Relaxed structures: P42/mnm GeO2(110) on F-43m GaAs(110)

4 cells of GeO2(110) on 3 of GaAs(110), with [001] along [001]; the film is strained by −1.8% and −3.7% in the plane and +0.7% along its normal. The learned potential PET-MAD placed the film on the substrate, for up to three pairs of terminations. DFT then relaxed up to 6 Å on each side of the interface, with the rest of the substrate held and the rest of the film rigid, and the same atoms of each slab alone.

The interface (36 As, 36 Ga, 48 Ge and 96 O atoms), relaxed in r2SCAN+rVV10:
216
Lattice="0 5.6497 0 -11.9848 0 0 0 0 56" pbc="T T F"
As -7.998 1.229 6.98
As -4.003 1.229 6.98
As -0.008 1.229 6.98
Ga -9.995 2.421 7.649
Ga -6 2.421 7.649
Ga -2.005 2.421 7.649
Ga -7.991 0.015 9.133
Ga -3.996 0.015 9.133
Ga -0.001 0.015 9.133
As -9.99 4.246 9.233
As -5.995 4.246 9.233
As -2 4.246 9.233
As -7.991 1.387 11.199
As -3.996 1.387 11.199
As -0.001 1.387 11.199
Ga -9.987 2.811 11.231
Ga -5.992 2.811 11.231
Ga -1.998 2.811 11.231
Ga -7.99 0 13.212
Ga -3.995 0 13.212
Ga 0 0 13.212
As -9.987 4.237 13.212
As -5.992 4.237 13.212
As -1.997 4.237 13.212
As -7.99 1.412 15.21
As -3.995 1.412 15.21
As 0 1.412 15.21
Ga -9.987 2.825 15.21
Ga -5.992 2.825 15.21
Ga -1.997 2.825 15.21
Ga -7.99 0 17.207
Ga -3.995 0 17.207
Ga 0 0 17.207
As -9.987 4.237 17.207
As -5.992 4.237 17.207
As -1.997 4.237 17.207
As -7.99 1.412 19.205
As -3.995 1.412 19.205
As 0 1.412 19.205
Ga -9.987 2.825 19.205
Ga -5.992 2.825 19.205
Ga -1.997 2.825 19.205
Ga -7.99 0 21.202
Ga -3.995 0 21.202
Ga 0 0 21.202
As -9.987 4.237 21.202
As -5.992 4.237 21.202
As -1.997 4.237 21.202
As -7.99 1.412 23.2
As -3.995 1.412 23.2
As 0 1.412 23.2
Ga -9.987 2.825 23.2
Ga -5.992 2.825 23.2
Ga -1.997 2.825 23.2
As -6.024 4.272 25.112
Ga -8.021 0.053 25.243
As -9.964 4.218 25.249
As -1.969 4.249 25.206
Ga -11.94 5.646 25.213
Ga -3.991 5.605 25.151
As -3.978 1.389 27.088
Ga -1.979 2.715 27.114
Ga -5.96 2.846 27.05
As -11.919 1.469 27.208
As -7.964 1.431 27.282
Ga -9.941 2.9 27.344
As -2.046 4.213 29.049
Ga -4.17 5.604 29.019
As -5.844 3.952 29.104
Ga -0.206 0.086 29.165
Ga -7.726 5.489 29.186
As -10.061 4.403 29.357
O -1.346 3.63 30.721
O -1.297 0.737 30.769
O -7.363 0.671 30.886
O -7.597 3.57 31.04
Ge -4.404 0.745 31.348
Ge -10.266 3.607 31.721
O -11.511 2.183 31.902
O -3.221 2.201 31.862
O -5.506 2.163 31.979
Ge -1.387 2.164 32.005
O -11.52 5.021 32.025
O -5.512 4.958 32.049
O -3.215 4.964 31.974
O -9.237 2.095 32.059
Ge -7.359 2.144 32.103
Ge -1.393 5.009 32.109
Ge -7.356 4.949 32.208
O -9.23 5.054 32.234
Ge -10.413 0.774 32.426
Ge -4.372 3.569 32.357
O -1.364 0.785 33.291
O -1.388 3.556 33.259
O -7.346 0.761 33.374
O -7.311 3.539 33.44
O -4.36 0.757 34.124
O -10.377 3.566 34.093
O -4.356 3.564 34.114
O -10.417 0.772 34.162
Ge -7.351 0.75 35.319
Ge -1.39 0.76 35.306
O -8.539 2.144 35.323
Ge -4.378 2.119 35.323
Ge -10.361 2.205 35.344
O -2.535 2.181 35.287
O -0.215 2.167 35.298
Ge -7.372 3.567 35.324
Ge -1.369 3.578 35.322
Ge -10.36 4.951 35.327
O -8.538 4.997 35.301
O -6.204 4.977 35.328
Ge -4.378 5.033 35.315
O -2.532 4.98 35.266
O -0.214 4.996 35.274
O -6.202 2.163 35.351
O -10.364 0.753 36.555
O -4.371 0.753 36.555
O -10.364 3.578 36.555
O -4.371 3.578 36.555
O -7.366 0.753 37.234
O -1.373 0.753 37.234
O -7.366 3.578 37.234
O -1.373 3.578 37.234
Ge -10.363 0.752 38.462
Ge -4.37 0.752 38.462
O -11.532 2.161 38.462
O -9.193 2.17 38.458
Ge -7.367 2.165 38.462
O -5.54 2.161 38.462
O -3.201 2.17 38.458
Ge -1.374 2.165 38.462
Ge -10.363 3.577 38.462
Ge -4.37 3.577 38.462
O -11.532 4.986 38.462
O -9.193 4.994 38.458
Ge -7.367 4.99 38.462
O -5.54 4.986 38.462
O -3.201 4.994 38.458
Ge -1.374 4.99 38.462
O -7.368 0.753 39.689
O -1.375 0.753 39.689
O -7.368 3.578 39.689
O -1.375 3.578 39.689
O -10.362 0.753 40.368
O -4.369 0.753 40.368
O -10.362 3.578 40.368
O -4.369 3.578 40.368
Ge -7.366 0.752 41.596
Ge -1.374 0.752 41.596
Ge -10.363 2.165 41.596
O -8.536 2.161 41.596
O -6.197 2.17 41.592
Ge -4.37 2.165 41.596
O -2.543 2.161 41.596
O -0.205 2.17 41.592
Ge -7.366 3.577 41.596
Ge -1.374 3.577 41.596
Ge -10.363 4.99 41.596
O -8.536 4.986 41.596
O -6.197 4.994 41.592
Ge -4.37 4.99 41.596
O -2.543 4.986 41.596
O -0.205 4.994 41.592
O -10.364 0.753 42.823
O -4.371 0.753 42.823
O -10.364 3.578 42.823
O -4.371 3.578 42.823
O -7.366 0.753 43.502
O -1.373 0.753 43.502
O -7.366 3.578 43.502
O -1.373 3.578 43.502
O -11.544 2.165 44.737
O -9.181 2.165 44.733
Ge -7.366 2.165 44.667
O -5.551 2.165 44.737
O -3.189 2.165 44.733
Ge -1.374 2.165 44.667
O -11.544 4.99 44.737
O -9.181 4.99 44.733
Ge -7.366 4.99 44.667
O -5.551 4.99 44.737
O -3.189 4.99 44.733
Ge -1.374 4.99 44.667
Ge -10.362 0.752 44.805
Ge -4.37 0.752 44.805
Ge -10.362 3.577 44.805
Ge -4.37 3.577 44.805
O -7.367 0.753 45.922
O -1.375 0.753 45.922
O -7.367 3.578 45.922
O -1.375 3.578 45.922
O -10.359 0.752 46.68
O -4.367 0.752 46.68
O -10.359 3.577 46.68
O -4.367 3.577 46.68
Ge -7.365 0.753 47.704
Ge -1.373 0.753 47.704
Ge -7.365 3.578 47.704
Ge -1.373 3.578 47.704
O -8.484 2.166 48.03
O -6.246 2.166 48.023
O -2.491 2.166 48.03
O -0.254 2.166 48.023
O -8.484 4.991 48.03
O -6.246 4.991 48.023
O -2.491 4.991 48.03
O -0.254 4.991 48.023
Ge -10.361 2.166 48.068
Ge -4.369 2.166 48.068
Ge -10.361 4.991 48.068
Ge -4.369 4.991 48.068
O -10.364 0.754 49.156
O -4.372 0.754 49.156
O -10.364 3.578 49.156
O -4.372 3.578 49.156

The strained slab of P42/mnm GeO2(110) alone (48 Ge and 96 O atoms), relaxed in r2SCAN+rVV10:
144
Lattice="0 5.6497 0 -11.9848 0 0 0 0 32" pbc="T T F"
O -6.991 0.808 6.861
O -0.999 0.808 6.86
O -6.99 3.633 6.862
O -0.998 3.634 6.86
Ge -6.991 2.221 7.942
Ge -0.998 2.221 7.941
Ge -6.991 5.046 7.942
Ge -0.998 5.046 7.942
O -11.111 2.224 8.017
O -8.863 2.224 8.015
O -5.119 2.223 8.015
O -2.871 2.223 8.013
O -11.111 5.049 8.016
O -8.864 5.05 8.014
O -5.118 5.048 8.017
O -2.871 5.048 8.015
Ge -9.987 0.812 8.321
Ge -3.995 0.811 8.321
Ge -9.987 3.637 8.321
Ge -3.994 3.635 8.321
O -6.992 0.808 9.344
O -0.999 0.809 9.343
O -6.991 3.633 9.343
O -0.999 3.632 9.343
O -9.987 0.812 10.105
O -3.994 0.811 10.104
O -9.987 3.636 10.105
O -3.992 3.637 10.104
Ge -6.991 0.812 11.21
Ge -0.999 0.812 11.21
Ge -6.991 3.637 11.21
Ge -0.999 3.636 11.209
O -11.803 2.224 11.29
O -8.172 2.225 11.293
O -5.811 2.224 11.291
O -2.18 2.224 11.293
O -11.802 5.049 11.291
O -8.172 5.049 11.294
O -5.81 5.05 11.29
O -2.18 5.049 11.293
Ge -9.987 2.224 11.359
Ge -3.995 2.224 11.359
Ge -9.987 5.049 11.36
Ge -3.995 5.049 11.359
O -9.986 0.811 12.527
O -3.994 0.811 12.527
O -9.986 3.636 12.527
O -3.994 3.636 12.527
O -6.988 0.811 13.206
O -0.996 0.811 13.206
O -6.988 3.636 13.206
O -0.996 3.636 13.206
Ge -9.985 0.811 14.434
Ge -3.993 0.811 14.434
O -11.155 2.22 14.434
O -8.816 2.228 14.431
Ge -6.989 2.224 14.434
O -5.162 2.22 14.434
O -2.824 2.228 14.431
Ge -0.997 2.224 14.434
Ge -9.985 3.636 14.434
Ge -3.993 3.636 14.434
O -11.155 5.045 14.434
Ge -6.989 5.049 14.434
O -5.162 5.045 14.434
Ge -0.997 5.049 14.434
O -8.816 5.053 14.431
O -2.824 5.053 14.431
O -6.99 0.811 15.661
O -0.998 0.811 15.661
O -6.99 3.636 15.661
O -0.998 3.636 15.661
O -9.984 0.811 16.34
O -3.992 0.811 16.34
O -9.984 3.636 16.34
O -3.992 3.636 16.34
Ge -6.989 0.811 17.568
Ge -0.997 0.811 17.568
O -11.812 2.228 17.564
Ge -9.985 2.224 17.568
O -8.159 2.22 17.568
O -5.82 2.228 17.564
Ge -3.993 2.224 17.568
O -2.166 2.22 17.568
Ge -6.989 3.636 17.568
Ge -0.997 3.636 17.568
Ge -9.985 5.049 17.568
O -8.159 5.045 17.568
Ge -3.993 5.049 17.568
O -2.166 5.045 17.568
O -11.812 5.053 17.564
O -5.82 5.053 17.564
O -9.986 0.811 18.794
O -3.994 0.811 18.794
O -9.986 3.636 18.794
O -3.994 3.636 18.794
O -6.988 0.811 19.474
O -0.996 0.811 19.474
O -6.988 3.636 19.474
O -0.996 3.636 19.474
Ge -6.989 2.224 20.639
Ge -0.996 2.224 20.639
Ge -6.989 5.049 20.639
Ge -0.996 5.049 20.639
O -11.166 2.224 20.709
O -8.804 2.224 20.706
O -5.174 2.224 20.709
O -2.811 2.224 20.706
O -11.166 5.049 20.709
O -8.804 5.049 20.706
O -5.174 5.049 20.709
O -2.811 5.049 20.706
Ge -9.985 0.811 20.777
Ge -3.993 0.811 20.777
Ge -9.985 3.636 20.777
Ge -3.993 3.636 20.777
O -6.99 0.811 21.894
O -0.997 0.811 21.894
O -6.99 3.636 21.894
O -0.997 3.636 21.894
O -9.982 0.811 22.652
O -3.989 0.811 22.652
O -9.982 3.636 22.652
O -3.989 3.636 22.652
Ge -6.988 0.811 23.675
Ge -0.996 0.811 23.675
Ge -6.988 3.636 23.675
Ge -0.996 3.636 23.675
O -11.861 2.225 23.995
Ge -9.984 2.225 24.04
O -8.107 2.225 24.002
O -5.869 2.225 23.995
Ge -3.991 2.225 24.04
O -2.114 2.225 24.002
O -11.861 5.05 23.995
Ge -9.984 5.049 24.04
O -8.107 5.05 24.002
O -5.869 5.05 23.995
Ge -3.991 5.049 24.04
O -2.114 5.05 24.002
O -9.987 0.812 25.128
O -3.994 0.812 25.128
O -9.987 3.637 25.128
O -3.994 3.637 25.128
